Relaxed structures from a DFT study of anatase TiO2 with 1 Zn for Ti and 1 interstitial Zn in 8 formula units; lowest arrangement found, stress-free

They can include metastable forms, forms that only their symmetry keeps from distorting, and reference structures, such as a clean host or a free molecule. Many lattices were held, and may come from another functional. Learned potentials proposed many of the starting structures, and made any amorphous part.

A crystal, started in the anatase structure (16 O, 7 Ti and 2 Zn atoms), relaxed in PBEsol with the lattice free:
25
Lattice="3.8955 3.8027 -0.0044 3.9015 -3.8088 -0.0098 0.0178 -0.0067 -9.4671" pbc="T T T"
O 3.887 -1.886 -9.214
O 3.92 1.899 -9.074
Zn 1.961 -0.03 -7.607
O 3.94 0.03 -7.511
O 3.877 3.763 -7.514
Zn 3.928 -1.904 -6.997
Ti 3.905 1.894 -7.017
O 1.898 -1.771 -6.623
O 2.017 1.744 -6.632
O 3.889 1.903 -5.044
O 3.922 -1.904 -4.917
Ti 2.159 -1.9 -4.652
Ti 2.081 1.882 -4.649
O 5.853 -0.01 -4.313
O 1.957 -0.004 -4.249
O 1.972 -1.907 -2.675
O 1.968 1.899 -2.676
Ti 5.776 -0.033 -2.386
Ti 1.877 -0.035 -2.296
O 3.904 -3.809 -1.991
O 3.894 0.023 -1.987
O 5.834 0.004 -0.408
O 1.938 0.023 -0.292
Ti 3.805 -3.647 -0.07
Ti 3.972 0.102 -0.072

A crystal, started in the anatase structure (16 O, 7 Ti and 2 Zn atoms), relaxed in r2SCAN+rVV10 with the lattice free:
25
Lattice="3.9056 3.8123 -0.006 3.9045 -3.8111 -0.0151 0.0264 -0.0114 -9.4231" pbc="T T T"
O 3.897 -1.889 -9.172
O 3.937 1.905 -9.047
Zn 1.974 -0.028 -7.562
O 3.953 0.038 -7.469
O 3.9 3.768 -7.469
Zn 3.945 -1.902 -6.981
Ti 3.925 1.902 -6.98
O 1.914 -1.78 -6.605
O 2.029 1.753 -6.614
O 3.905 1.906 -5.017
O 3.936 -1.909 -4.898
Ti 2.171 -1.906 -4.639
Ti 2.086 1.881 -4.634
O 5.868 -0.008 -4.308
O 1.969 -0.007 -4.242
O 1.972 -1.912 -2.661
O 1.97 1.899 -2.661
Ti 5.779 -0.036 -2.383
Ti 1.876 -0.042 -2.285
O 3.899 0.023 -1.986
O 7.81 -0.002 -1.996
O 5.842 0.007 -0.404
O 1.941 0.029 -0.282
Ti 3.8 -3.647 -0.069
Ti 3.98 0.112 -0.07

A crystal, started in the anatase structure (16 O, 7 Ti and 2 Zn atoms), relaxed in LDA with the lattice free:
25
Lattice="3.8524 3.7664 -0.0044 3.8576 -3.7717 -0.0111 0.0193 -0.0083 -9.396" pbc="T T T"
O 3.85 -1.87 -9.14
O 3.876 1.884 -9.002
Zn 1.941 -0.021 -7.56
O 3.906 0.027 -7.451
O 7.687 -0.036 -7.461
Ti 3.866 1.879 -6.965
Zn 3.884 -1.884 -6.944
O 1.888 -1.741 -6.582
O 1.991 1.721 -6.586
O 3.856 1.884 -5.008
O 3.881 -1.884 -4.883
Ti 2.108 -1.881 -4.625
Ti 2.034 1.867 -4.62
O 5.787 -0.008 -4.286
O 1.932 -0.004 -4.219
O 1.946 -1.889 -2.657
O 1.945 1.88 -2.657
Ti 5.734 -0.022 -2.367
Ti 1.878 -0.023 -2.281
O 3.845 0.02 -1.973
O 7.708 -0.007 -1.982
O 5.77 0 -0.405
O 1.916 0.019 -0.28
Ti 3.766 -3.641 -0.064
Ti 3.927 0.073 -0.066
